Relaxed point defects in IrN2 (P21/c)

Each is one defect in a periodic cell, named by the atoms that it adds and removes. Nearby atoms may have rearranged, and its site needn't be the most stable one. Unless it was free, the lattice is the bulk crystal's, which may come from another functional.

One Ir vacancy (Ir31N64, charge +1), loosely relaxed in r2SCAN:
95
Lattice="0 9.7972 0 -9.6739 4.8986 -0.0199 -3.0371 4.8986 9.2692" pbc="T T T"
N -3.486 2.874 0.721
N -8.336 7.721 0.746
N -3.502 7.779 0.732
N -8.291 12.552 0.718
N -1.19 4.406 0.934
N -6.081 4.476 0.935
N -6.041 9.334 0.924
N -1.279 9.321 0.853
Ir -3.981 4.899 0.999
Ir -8.887 9.794 0.998
Ir -4.059 9.79 1.032
Ir -1.521 2.424 1.284
Ir -6.362 7.337 1.282
Ir -1.521 7.356 1.279
Ir -6.379 12.266 1.289
N -4.364 6.857 1.38
N -9.189 6.956 1.396
N -9.177 11.823 1.371
N -4.38 11.775 1.382
N -2.053 5.317 1.583
N -6.771 5.358 1.61
N -6.915 10.231 1.564
N -1.957 10.205 1.579
N -9.098 9.354 3.046
N -4.277 9.364 3.048
N -4.265 4.468 3.067
N -1.946 2.905 3.244
N -6.78 7.819 3.242
N -1.952 7.814 3.242
N -6.796 12.73 3.231
N -9.114 14.232 3.191
Ir -9.614 7.322 3.327
Ir -4.8 7.338 3.335
Ir -9.623 12.247 3.337
Ir -4.802 12.252 3.336
Ir -7.181 14.694 3.549
Ir -2.308 4.886 3.609
Ir -7.142 9.795 3.594
Ir -2.321 9.783 3.588
N -5.15 5.361 3.696
N -9.986 10.255 3.679
N -5.156 10.277 3.689
N -9.969 15.126 3.671
N -7.674 6.912 3.866
N -2.839 6.91 3.881
N -7.677 11.818 3.879
N -2.842 11.806 3.89
N -9.871 7.773 5.371
N -5.03 7.772 5.359
N -9.876 12.682 5.373
N -5.031 12.674 5.364
N -7.565 14.228 5.55
N -2.728 4.422 5.554
Ir -5.577 4.897 5.639
N -7.555 9.317 5.551
N -2.733 9.32 5.556
Ir -10.38 9.799 5.63
Ir -5.574 9.797 5.641
Ir -10.429 14.69 5.664
Ir -7.915 7.344 5.912
Ir -3.081 7.343 5.916
Ir -3.078 12.246 5.928
Ir -7.909 12.254 5.914
N -5.924 6.864 6.005
N -10.76 11.767 5.993
N -5.924 11.767 6.011
N -10.768 16.665 6.008
N -3.613 5.321 6.193
N -8.442 10.229 6.179
N -3.622 10.221 6.21
N -8.446 15.12 6.198
N -5.793 9.372 7.669
N -10.634 14.267 7.679
N -5.809 14.272 7.673
N -10.734 9.386 7.755
N -8.324 7.84 7.863
N -3.491 7.821 7.868
N -8.321 12.732 7.869
N -3.494 12.732 7.881
Ir -6.327 7.349 7.957
Ir -11.174 12.228 7.952
Ir -6.336 12.25 7.961
Ir -11.177 17.159 7.967
Ir -8.687 9.815 8.204
Ir -3.83 9.795 8.24
N -11.612 10.268 8.198
Ir -8.661 14.704 8.234
Ir -3.842 14.702 8.244
N -6.679 10.266 8.328
N -11.506 15.173 8.318
N -6.678 15.172 8.314
N -4.368 6.917 8.527
N -9.211 11.822 8.511
N -4.371 11.82 8.526
N -9.202 16.737 8.513

One Ir vacancy (Ir31N64, charge -1), loosely relaxed in r2SCAN:
95
Lattice="0 9.7972 0 -9.6739 4.8986 -0.0199 -3.0371 4.8986 9.2692" pbc="T T T"
N -3.485 2.871 0.721
N -8.345 7.758 0.742
N -3.499 7.779 0.731
N -8.315 12.62 0.734
N -1.276 9.32 0.846
N -1.179 4.409 0.938
N -6.101 4.473 0.929
N -6.041 9.33 0.922
Ir -3.966 4.897 1.006
Ir -8.876 9.793 1
Ir -4.057 9.793 1.029
Ir -1.51 2.433 1.285
Ir -6.368 7.336 1.28
Ir -1.513 7.362 1.285
Ir -6.393 12.264 1.285
N -9.168 6.87 1.38
N -4.362 6.856 1.381
N -9.186 11.779 1.361
N -4.389 11.778 1.377
N -2.042 5.326 1.583
N -6.765 5.356 1.612
N -6.917 10.231 1.566
N -1.973 10.208 1.57
N -9.096 9.36 3.04
N -4.277 9.364 3.047
N -4.27 4.465 3.07
N -1.939 2.917 3.238
N -6.785 7.819 3.235
N -1.949 7.826 3.24
N -6.804 12.727 3.223
N -9.117 14.242 3.191
Ir -9.627 7.332 3.311
Ir -4.8 7.339 3.333
Ir -9.634 12.255 3.331
Ir -4.799 12.252 3.337
Ir -7.187 14.696 3.549
Ir -2.311 4.891 3.602
Ir -7.142 9.794 3.597
Ir -2.321 9.789 3.581
N -5.156 5.36 3.695
N -9.987 10.265 3.677
N -5.157 10.278 3.687
N -9.974 15.138 3.664
N -7.686 6.915 3.873
N -2.843 6.917 3.882
N -7.685 11.818 3.883
N -2.843 11.811 3.881
N -9.867 7.763 5.371
N -5.026 7.773 5.357
N -9.875 12.674 5.37
N -5.035 12.674 5.361
N -7.557 9.314 5.549
N -7.565 14.224 5.546
N -2.729 4.42 5.55
Ir -5.574 4.896 5.642
N -2.728 9.321 5.55
Ir -10.389 9.795 5.632
Ir -5.572 9.798 5.643
Ir -10.43 14.692 5.672
Ir -7.907 7.342 5.911
Ir -3.074 7.342 5.912
Ir -3.078 12.247 5.916
Ir -7.907 12.25 5.914
N -5.92 6.864 6.005
N -10.761 11.761 5.997
N -5.924 11.767 6.011
N -10.765 16.666 6.019
N -3.611 5.318 6.194
N -8.447 10.223 6.184
N -3.618 10.221 6.209
N -8.441 15.119 6.202
N -10.733 9.385 7.743
N -5.79 9.37 7.67
N -10.629 14.265 7.681
N -5.808 14.269 7.677
N -8.32 7.835 7.861
N -3.484 7.823 7.871
N -8.319 12.727 7.87
N -3.488 12.729 7.883
Ir -6.321 7.348 7.957
Ir -11.177 12.228 7.971
Ir -6.334 12.248 7.963
Ir -11.183 17.159 7.99
Ir -8.687 9.81 8.213
Ir -3.826 9.796 8.241
N -11.615 10.272 8.209
Ir -8.657 14.703 8.234
Ir -3.843 14.699 8.246
N -6.678 10.262 8.333
N -11.502 15.174 8.328
N -6.676 15.172 8.317
N -4.368 6.919 8.53
N -9.209 11.814 8.515
N -4.37 11.822 8.526
N -9.194 16.728 8.519

One N vacancy (Ir32N63, charge +1), loosely relaxed in r2SCAN:
95
Lattice="0 9.7972 0 -9.6739 4.8986 -0.0199 -3.0371 4.8986 9.2692" pbc="T T T"
N -3.51 2.877 0.725
N -3.526 7.781 0.726
N -8.339 12.641 0.724
N -6.044 4.413 0.92
N -1.213 4.424 0.932
N -6.056 9.308 0.907
N -1.203 9.32 0.936
Ir -8.897 4.907 1.009
Ir -4.059 4.9 1.01
Ir -8.903 9.806 1
Ir -4.052 9.8 1.012
Ir -6.429 7.324 1.23
Ir -1.542 2.453 1.297
Ir -1.558 7.333 1.289
Ir -6.386 12.242 1.286
N -9.203 6.885 1.358
N -4.415 6.88 1.376
N -9.223 11.753 1.374
N -4.394 11.768 1.378
N -6.93 5.316 1.557
N -2.103 5.321 1.58
N -6.933 10.218 1.559
N -2.093 10.223 1.579
N -4.266 4.474 3.046
N -9.101 9.375 3.037
N -4.265 9.373 3.043
N -9.103 14.271 3.038
N -1.959 2.926 3.24
N -6.791 7.829 3.238
N -6.8 12.725 3.237
Ir -9.622 7.352 3.308
Ir -4.805 7.351 3.319
N -1.97 7.823 3.254
Ir -9.641 12.235 3.325
Ir -4.805 12.248 3.329
Ir -2.31 4.899 3.618
Ir -7.144 9.794 3.597
Ir -2.307 9.797 3.613
Ir -7.14 14.697 3.597
N -5.154 5.379 3.688
N -9.993 10.27 3.687
N -5.153 10.275 3.69
N -9.989 15.177 3.681
N -7.663 6.92 3.859
N -2.851 6.922 3.919
N -7.684 11.816 3.893
N -2.843 11.817 3.901
N -9.87 7.78 5.359
N -5.021 7.775 5.367
N -9.865 12.683 5.372
N -5.022 12.675 5.361
N -2.724 4.423 5.574
Ir -5.567 4.903 5.646
N -7.557 9.321 5.558
N -2.718 9.32 5.575
Ir -10.407 9.797 5.648
Ir -5.567 9.796 5.645
N -7.554 14.223 5.557
Ir -10.404 14.702 5.64
Ir -7.92 7.354 5.917
Ir -7.903 12.248 5.919
Ir -3.072 12.249 5.932
N -5.915 6.872 6.014
Ir -3.069 7.352 5.951
N -10.754 11.784 6.022
N -5.913 11.769 6.012
N -10.757 16.672 6.006
N -3.612 5.327 6.22
N -8.445 10.225 6.2
N -3.61 10.223 6.214
N -8.446 15.126 6.198
N -10.622 9.365 7.681
N -5.782 9.375 7.683
N -10.618 14.272 7.681
N -5.781 14.276 7.684
N -8.314 7.823 7.869
N -3.458 7.828 7.913
N -8.308 12.735 7.87
N -3.481 12.729 7.882
Ir -6.321 7.352 7.962
Ir -11.113 12.235 7.98
Ir -6.325 12.251 7.966
Ir -11.163 17.143 7.957
Ir -8.662 9.793 8.23
Ir -3.828 9.797 8.249
Ir -8.661 14.704 8.234
N -11.504 10.272 8.322
N -6.676 10.277 8.322
Ir -3.824 14.702 8.251
N -11.514 15.176 8.313
N -6.673 15.179 8.324
N -4.359 6.925 8.545
N -9.203 11.817 8.499
N -4.372 11.819 8.531
N -9.205 16.717 8.519

One N vacancy (Ir32N63, charge -1), loosely relaxed in r2SCAN:
95
Lattice="0 9.7972 0 -9.6739 4.8986 -0.0199 -3.0371 4.8986 9.2692" pbc="T T T"
N -3.518 2.888 0.736
N -3.563 7.778 0.731
N -8.343 12.637 0.715
N -6.058 4.428 0.915
N -1.216 4.418 0.93
N -6.081 9.313 0.889
N -1.213 9.313 0.933
Ir -8.911 4.898 1.011
Ir -4.079 4.913 1.014
Ir -8.904 9.8 1.001
Ir -4.064 9.794 1.019
Ir -6.536 7.35 1.155
Ir -1.547 2.445 1.296
Ir -1.571 7.331 1.283
Ir -6.395 12.248 1.286
N -9.208 6.889 1.378
N -4.482 6.902 1.382
N -9.235 11.75 1.373
N -4.401 11.775 1.382
N -6.96 5.327 1.543
N -2.11 5.319 1.577
N -6.941 10.228 1.554
N -2.104 10.217 1.577
N -9.103 9.363 3.035
N -9.104 14.268 3.037
N -4.271 4.483 3.051
N -4.269 9.367 3.052
N -1.959 2.919 3.249
N -6.811 7.813 3.162
N -6.8 12.734 3.233
Ir -9.646 7.339 3.307
N -1.959 7.813 3.26
Ir -9.63 12.23 3.32
Ir -4.809 12.251 3.336
Ir -4.79 7.353 3.361
Ir -2.305 4.897 3.618
Ir -7.141 9.787 3.589
Ir -2.309 9.79 3.614
Ir -7.145 14.71 3.593
N -5.153 5.395 3.698
N -9.989 10.266 3.686
N -5.156 10.275 3.692
N -9.993 15.17 3.682
N -7.685 6.934 3.872
N -2.825 6.916 3.926
N -7.686 11.825 3.895
N -2.851 11.813 3.902
N -9.851 7.779 5.355
N -5.014 7.776 5.38
N -9.855 12.681 5.374
N -5.015 12.676 5.361
N -7.543 9.311 5.546
N -7.543 14.222 5.549
N -2.711 4.422 5.574
N -2.709 9.315 5.576
Ir -10.396 14.699 5.644
Ir -5.559 4.905 5.653
Ir -10.394 9.799 5.655
Ir -5.559 9.793 5.651
Ir -7.894 7.347 5.914
Ir -7.886 12.25 5.908
Ir -3.065 12.246 5.929
N -5.905 6.875 6.023
Ir -3.049 7.349 5.952
N -10.75 11.782 6.035
N -5.905 11.769 6.01
N -10.745 16.671 6.006
N -3.599 5.329 6.218
N -8.429 10.22 6.191
N -3.602 10.22 6.215
N -8.438 15.124 6.193
N -10.618 9.369 7.686
N -5.779 9.372 7.691
N -10.61 14.274 7.688
N -5.779 14.276 7.689
N -8.309 7.821 7.872
N -3.43 7.821 7.939
N -8.29 12.732 7.852
N -3.477 12.73 7.883
Ir -6.32 7.351 7.977
Ir -11.083 12.243 8.021
Ir -6.318 12.254 7.967
Ir -11.163 17.144 7.954
Ir -8.653 9.794 8.218
Ir -3.828 9.795 8.246
Ir -8.658 14.707 8.228
Ir -3.824 14.705 8.247
N -11.498 10.279 8.337
N -6.675 10.279 8.326
N -11.514 15.175 8.315
N -6.673 15.178 8.332
N -4.354 6.926 8.548
N -9.16 11.803 8.466
N -4.371 11.821 8.531
N -9.205 16.718 8.519

One interstitial Ir atom (Ir33N64, charge +1), loosely relaxed in r2SCAN:
97
Lattice="0 9.7972 0 -9.6739 4.8986 -0.0199 -3.0371 4.8986 9.2692" pbc="T T T"
N -3.49 2.891 0.727
N -8.334 7.782 0.721
N -3.494 7.797 0.749
N -8.341 12.682 0.742
N -6.025 4.429 0.867
N -1.178 4.418 0.918
Ir -4.037 4.911 0.916
N -6.028 9.323 0.928
Ir -8.875 4.906 1.029
N -1.199 9.326 0.96
Ir -8.873 9.799 1.01
Ir -4.053 9.809 1.047
Ir -6.383 12.254 1.248
Ir -1.543 2.452 1.287
N -4.394 6.881 1.348
Ir -6.376 7.354 1.254
Ir -1.543 7.354 1.292
N -4.405 11.788 1.349
N -9.227 6.877 1.367
N -9.23 11.771 1.372
N -6.897 5.34 1.508
N -2.085 5.331 1.518
N -6.921 10.233 1.549
N -2.094 10.232 1.591
N -4.288 4.496 2.809
N -9.108 9.373 3.023
N -9.178 14.277 3.025
N -4.279 9.349 3.051
N -1.963 2.925 3.226
N -6.804 7.827 3.207
N -1.974 7.837 3.232
N -6.832 12.73 3.185
Ir -4.812 7.333 3.302
Ir -9.658 7.356 3.31
Ir -4.811 12.193 3.282
Ir -9.671 12.255 3.307
Ir -2.303 4.924 3.513
N -5.188 5.378 3.523
Ir -7.226 14.722 3.503
Ir -7.152 9.793 3.567
Ir -2.334 9.795 3.594
N -5.169 10.231 3.672
N -9.993 10.274 3.67
N -10.042 15.183 3.664
N -7.709 6.937 3.846
N -7.702 11.822 3.827
N -2.854 6.928 3.873
N -2.842 11.799 3.891
Ir -4.283 4.289 4.97
N -4.999 7.718 5.343
N -9.851 7.783 5.334
N -4.974 12.302 5.346
N -9.905 12.684 5.321
N -7.894 14.211 5.394
N -7.546 9.322 5.527
N -2.745 9.295 5.546
Ir -5.579 9.748 5.643
Ir -10.307 9.819 5.633
Ir -10.478 14.703 5.634
N -2.483 4.413 5.811
Ir -7.955 12.269 5.848
Ir -3.038 7.335 5.936
Ir -7.925 7.373 5.897
N -10.727 11.771 6.011
Ir -3 12.172 5.99
Ir -6.27 14.799 6.009
N -10.714 16.684 6.035
N -5.902 6.937 6.055
N -5.942 11.712 6.053
N -8.402 10.249 6.181
N -3.611 10.182 6.216
N -8.604 15.134 6.206
N -3.361 5.363 6.397
N -10.58 9.371 7.722
N -5.747 9.384 7.664
N -10.619 14.269 7.671
N -8.279 12.732 7.848
N -5.769 14.32 7.848
N -8.294 7.845 7.862
N -3.445 7.821 7.888
N -3.429 12.713 7.937
Ir -6.299 7.386 8.004
Ir -11.127 12.248 7.969
Ir -6.268 12.275 8.026
Ir -11.109 17.143 8
Ir -8.636 9.822 8.196
Ir -3.799 9.793 8.246
Ir -8.674 14.694 8.247
N -6.637 10.309 8.281
Ir -3.799 14.707 8.307
N -11.489 15.174 8.331
N -11.45 10.274 8.361
N -4.338 6.929 8.546
N -9.168 11.837 8.502
N -6.674 15.222 8.457
N -9.175 16.734 8.524
N -4.313 11.813 8.56

One interstitial Ir atom (Ir33N64, charge +3), loosely relaxed in r2SCAN:
97
Lattice="0 9.7972 0 -9.6739 4.8986 -0.0199 -3.0371 4.8986 9.2692" pbc="T T T"
N -3.495 2.888 0.713
N -8.345 7.784 0.725
N -3.502 7.793 0.717
N -8.352 12.681 0.744
N -6.034 4.43 0.868
N -1.188 4.415 0.922
Ir -4.041 4.912 0.905
N -6.041 9.327 0.933
Ir -8.886 4.907 1.026
N -1.207 9.325 0.966
Ir -8.885 9.8 1.008
Ir -4.062 9.807 1.033
Ir -1.551 2.45 1.294
N -4.397 6.878 1.333
Ir -6.388 7.357 1.256
Ir -1.551 7.354 1.297
N -4.41 11.785 1.34
Ir -6.398 12.255 1.258
N -9.235 6.876 1.371
N -9.242 11.768 1.378
N -6.903 5.341 1.512
N -2.092 5.331 1.52
N -6.932 10.235 1.557
N -2.103 10.228 1.596
N -4.275 4.494 2.802
N -4.261 9.347 3.041
N -9.1 9.375 3.029
N -9.164 14.279 3.03
N -1.956 2.925 3.229
N -6.794 7.825 3.205
N -1.961 7.838 3.238
N -6.822 12.733 3.192
Ir -4.795 7.33 3.292
Ir -9.65 7.357 3.315
Ir -4.799 12.187 3.274
Ir -9.657 12.256 3.319
Ir -2.293 4.925 3.514
N -5.171 5.375 3.517
Ir -7.212 14.723 3.507
Ir -7.139 9.789 3.575
Ir -2.32 9.796 3.606
N -5.156 10.227 3.661
N -9.982 10.277 3.676
N -10.029 15.184 3.667
N -7.697 6.936 3.848
N -2.842 6.929 3.878
N -7.684 11.821 3.854
N -2.833 11.797 3.894
Ir -4.265 4.292 4.966
N -4.982 7.727 5.339
N -9.849 7.783 5.349
N -4.945 12.31 5.324
N -9.876 12.688 5.352
N -7.863 14.217 5.408
N -7.533 9.316 5.528
N -2.733 9.297 5.552
Ir -5.562 9.746 5.636
Ir -10.304 9.819 5.639
Ir -10.47 14.704 5.64
N -2.476 4.418 5.816
Ir -3.024 7.336 5.943
Ir -7.913 7.369 5.896
Ir -7.898 12.258 5.868
N -5.891 6.952 6.044
N -5.925 11.697 6.035
N -10.714 11.774 6.017
Ir -3 12.172 5.996
Ir -6.24 14.826 6.001
N -10.714 16.68 6.039
N -8.39 10.24 6.176
N -3.605 10.182 6.219
N -8.589 15.13 6.21
N -3.361 5.369 6.401
N -10.599 9.372 7.732
N -5.757 9.378 7.653
N -10.636 14.273 7.677
N -5.779 14.322 7.836
N -8.31 7.84 7.868
N -3.457 7.826 7.893
N -8.308 12.738 7.867
N -3.455 12.72 7.938
Ir -6.314 7.385 7.984
Ir -11.145 12.255 7.979
Ir -6.299 12.267 7.965
Ir -11.139 17.148 8.007
Ir -8.651 9.813 8.192
Ir -3.819 9.79 8.25
Ir -8.688 14.697 8.246
N -6.654 10.296 8.264
Ir -3.816 14.709 8.31
N -11.51 15.176 8.335
N -11.468 10.278 8.364
N -6.688 15.217 8.446
N -4.359 6.932 8.545
N -9.176 11.825 8.49
N -9.189 16.726 8.512
N -4.36 11.817 8.551

One interstitial Ir atom (Ir33N64, charge -1, atomic moments summing to 1.9 μB), loosely relaxed in r2SCAN:
97
Lattice="0 9.7972 0 -9.6739 4.8986 -0.0199 -3.0371 4.8986 9.2692" pbc="T T T"
N -3.582 2.873 0.708
N -8.34 7.762 0.696
N -3.517 7.766 0.723
N -8.394 12.65 0.797
N -6.066 4.401 0.925
N -1.215 4.403 0.9
N -6.052 9.307 0.925
N -1.206 9.285 0.913
Ir -4.077 4.885 1.006
Ir -8.906 9.773 1.018
Ir -4.063 9.787 0.998
Ir -8.902 14.661 1.015
Ir -1.571 2.428 1.136
N -9.279 6.849 1.282
Ir -6.398 7.332 1.278
Ir -1.579 7.324 1.298
N -4.463 11.763 1.326
Ir -6.447 12.224 1.271
N -4.407 6.858 1.372
N -9.273 11.727 1.415
N -2.12 5.304 1.534
N -2.094 10.207 1.493
N -6.946 5.304 1.568
N -6.951 10.2 1.568
N -2.252 2.945 2.899
N -4.361 4.469 3.024
N -9.093 9.343 3.035
N -4.296 9.359 3.01
N -9.085 14.165 3.021
Ir -9.347 7.252 3.179
N -6.75 7.823 3.246
N -1.97 7.827 3.246
N -6.884 12.69 3.225
Ir -4.798 7.346 3.321
Ir -9.678 12.193 3.343
Ir -4.93 12.226 3.292
Ir -2.407 4.878 3.545
Ir -2.334 9.804 3.514
N -3.063 11.778 3.493
Ir -7.17 9.777 3.608
Ir -7.154 14.655 3.604
N -5.193 5.381 3.683
N -10.046 10.195 3.71
N -5.188 10.249 3.677
N -9.903 15.083 3.65
N -7.573 6.891 3.949
N -2.865 6.916 3.887
N -7.744 11.774 3.903
Ir -1.571 12.198 4.656
N -4.978 7.784 5.345
N -5.156 12.667 5.299
N -9.86 12.64 5.365
N -2.678 9.363 5.541
N -2.825 4.478 5.611
Ir -5.569 4.906 5.644
N -7.534 9.311 5.57
Ir -5.555 9.779 5.638
N -7.528 14.177 5.565
N -9.644 7.779 5.688
Ir -10.397 9.752 5.727
Ir -10.313 14.678 5.711
Ir -3.044 7.368 5.908
Ir -7.927 12.211 5.928
N -5.835 6.868 6.026
Ir -7.781 7.337 5.958
N -10.753 11.729 6.008
N -5.98 11.731 5.999
Ir -3.42 12.317 6.126
N -3.638 5.402 6.234
N -8.431 10.198 6.234
N -3.636 10.208 6.218
N -8.356 15.09 6.225
N -10.438 16.61 6.334
N -10.624 9.351 7.749
N -5.768 9.361 7.682
N -10.601 14.25 7.719
N -5.772 14.258 7.683
N -3.444 7.834 7.834
N -8.259 7.799 7.915
N -8.315 12.701 7.878
Ir -6.272 7.337 7.98
Ir -11.142 12.235 7.957
Ir -6.323 12.23 7.972
N -3.429 12.719 8.008
Ir -11.137 17.128 8.092
Ir -8.658 9.773 8.248
Ir -3.811 9.786 8.234
Ir -8.643 14.674 8.243
Ir -3.814 14.702 8.242
N -11.511 10.273 8.342
N -6.668 10.253 8.325
N -11.501 15.154 8.349
N -6.654 15.161 8.324
N -4.323 6.907 8.444
N -9.203 11.794 8.529
N -9.143 16.689 8.539
N -4.374 11.798 8.56

One interstitial Ir atom (Ir33N64, charge +2, atomic moments summing to 1 μB), loosely relaxed in r2SCAN:
97
Lattice="0 9.7972 0 -9.6739 4.8986 -0.0199 -3.0371 4.8986 9.2692" pbc="T T T"
N -3.491 2.889 0.718
N -8.338 7.782 0.721
N -3.5 7.795 0.738
N -8.345 12.681 0.742
N -6.029 4.429 0.868
N -1.182 4.417 0.919
Ir -4.04 4.911 0.911
N -6.034 9.323 0.929
Ir -8.881 4.906 1.027
N -1.203 9.326 0.963
Ir -8.878 9.799 1.008
Ir -4.059 9.808 1.042
Ir -1.547 2.452 1.29
N -4.396 6.879 1.344
Ir -6.38 7.353 1.255
Ir -1.546 7.354 1.295
N -4.406 11.787 1.344
Ir -6.387 12.254 1.253
N -9.23 6.876 1.368
N -9.234 11.77 1.374
N -6.901 5.34 1.511
N -2.089 5.332 1.518
N -6.926 10.232 1.552
N -2.099 10.231 1.593
N -4.28 4.495 2.808
N -4.27 9.348 3.047
N -9.103 9.373 3.026
N -9.171 14.278 3.027
N -1.958 2.925 3.227
N -6.798 7.825 3.209
N -1.968 7.838 3.236
N -6.827 12.731 3.185
Ir -4.805 7.332 3.298
Ir -9.653 7.356 3.313
Ir -4.805 12.192 3.28
Ir -9.663 12.254 3.312
Ir -2.298 4.925 3.514
N -5.181 5.377 3.523
Ir -7.22 14.722 3.506
Ir -7.145 9.791 3.571
Ir -2.328 9.795 3.6
N -5.163 10.229 3.668
N -9.987 10.275 3.673
N -10.036 15.184 3.665
N -7.691 11.82 3.834
N -7.703 6.936 3.851
N -2.849 6.928 3.876
N -2.837 11.799 3.893
Ir -4.277 4.291 4.971
N -4.989 7.723 5.343
N -9.847 7.784 5.343
N -4.965 12.303 5.337
N -9.898 12.687 5.336
N -7.884 14.212 5.395
N -7.539 9.322 5.529
N -2.739 9.297 5.549
Ir -5.571 9.748 5.64
Ir -10.306 9.818 5.636
Ir -10.474 14.704 5.639
N -2.481 4.417 5.811
Ir -7.937 12.265 5.849
Ir -3.034 7.337 5.94
Ir -7.915 7.371 5.898
N -5.895 6.942 6.049
N -5.938 11.708 6.046
N -10.724 11.772 6.013
Ir -3 12.176 5.992
Ir -6.259 14.806 6.005
N -10.714 16.683 6.036
N -8.397 10.247 6.178
N -3.608 10.183 6.216
N -8.596 15.133 6.208
N -3.363 5.368 6.399
N -10.589 9.371 7.726
N -5.753 9.382 7.658
N -10.627 14.269 7.674
N -5.773 14.319 7.846
N -8.303 7.845 7.867
N -3.452 7.824 7.891
N -8.287 12.732 7.852
N -3.436 12.716 7.941
Ir -6.309 7.385 7.989
Ir -11.137 12.249 7.971
Ir -6.275 12.271 8.01
Ir -11.121 17.145 8
Ir -8.643 9.82 8.195
Ir -3.807 9.792 8.246
Ir -8.68 14.693 8.245
N -6.645 10.305 8.275
Ir -3.808 14.709 8.308
N -11.498 15.174 8.333
N -11.46 10.275 8.361
N -4.352 6.932 8.544
N -9.174 11.833 8.495
N -6.683 15.218 8.451
N -9.182 16.73 8.518
N -4.327 11.814 8.555

One interstitial N atom (Ir32N65, charge +1), loosely relaxed in r2SCAN:
97
Lattice="0 9.7972 0 -9.6739 4.8986 -0.0199 -3.0371 4.8986 9.2692" pbc="T T T"
N -3.497 2.896 0.73
N -8.327 7.789 0.732
N -3.48 7.791 0.745
N -8.329 12.684 0.709
N -5.955 9.375 0.823
N -6.031 4.436 0.912
N -1.126 9.311 0.87
N -1.201 4.446 0.963
Ir -8.847 4.908 0.99
Ir -4.051 4.92 1.015
Ir -8.869 9.813 1.015
Ir -3.923 9.812 1.149
Ir -1.517 2.479 1.268
Ir -1.532 7.349 1.277
Ir -6.355 7.373 1.258
Ir -6.377 12.247 1.255
N -9.21 6.883 1.375
N -4.389 6.893 1.38
N -1.967 10.28 1.379
N -9.221 11.784 1.367
N -4.371 11.783 1.396
N -6.885 10.231 1.499
N -6.913 5.347 1.558
N -2.096 5.353 1.586
N -4.258 4.493 3.04
N -9.122 9.389 3.03
N -9.103 14.298 3.05
N -4.381 9.375 3.124
N -1.947 2.974 3.222
N -6.802 7.85 3.21
N -1.984 7.851 3.172
N -6.8 12.738 3.212
Ir -9.646 7.364 3.331
Ir -4.818 7.367 3.348
Ir -2.418 9.896 3.279
Ir -9.641 12.28 3.32
Ir -4.824 12.278 3.316
Ir -7.127 4.913 3.575
Ir -2.301 4.925 3.603
Ir -7.182 9.813 3.562
N -5.136 5.39 3.681
N -9.998 10.301 3.676
N -5.217 10.305 3.716
N -10.01 15.157 3.712
N -2.871 11.871 3.811
N -7.68 6.939 3.864
N -2.852 6.962 3.883
N -7.697 11.834 3.862
N -2.131 9.517 5.077
N -9.841 7.796 5.357
N -5.038 7.773 5.386
N -9.809 12.655 5.374
N -5.016 12.679 5.351
N -2.701 4.407 5.54
N -7.603 9.351 5.529
N -7.45 14.219 5.538
Ir -5.529 4.901 5.639
Ir -10.402 9.807 5.635
Ir -5.652 9.817 5.653
Ir -10.091 14.679 5.793
Ir -7.862 7.381 5.892
Ir -7.882 12.247 5.909
Ir -3.075 12.229 5.892
N -5.909 6.863 6.023
Ir -3.087 7.316 5.984
N -2.96 9.298 5.977
N -10.737 11.78 6.03
N -5.928 11.789 6.008
N -10.678 16.669 6.031
N -3.595 5.302 6.192
N -8.46 10.249 6.191
N -8.22 15.189 6.16
N -3.814 10.279 6.308
N -10.621 9.368 7.66
N -5.826 9.378 7.695
N -10.722 14.239 7.749
N -5.81 14.283 7.711
N -8.335 12.736 7.831
N -8.314 7.838 7.859
N -3.507 7.805 7.922
N -3.477 12.716 7.854
Ir -11.17 17.152 7.937
Ir -6.352 7.342 7.991
Ir -11.173 12.242 7.987
Ir -6.331 12.27 7.975
Ir -8.781 14.708 8.068
Ir -8.672 9.807 8.226
Ir -3.818 14.687 8.217
Ir -3.893 9.813 8.304
N -11.495 10.264 8.31
N -6.7 10.292 8.338
N -11.57 15.183 8.318
N -6.741 15.139 8.395
N -4.383 6.902 8.538
N -9.207 11.831 8.506
N -4.387 11.833 8.524
N -9.224 16.73 8.48
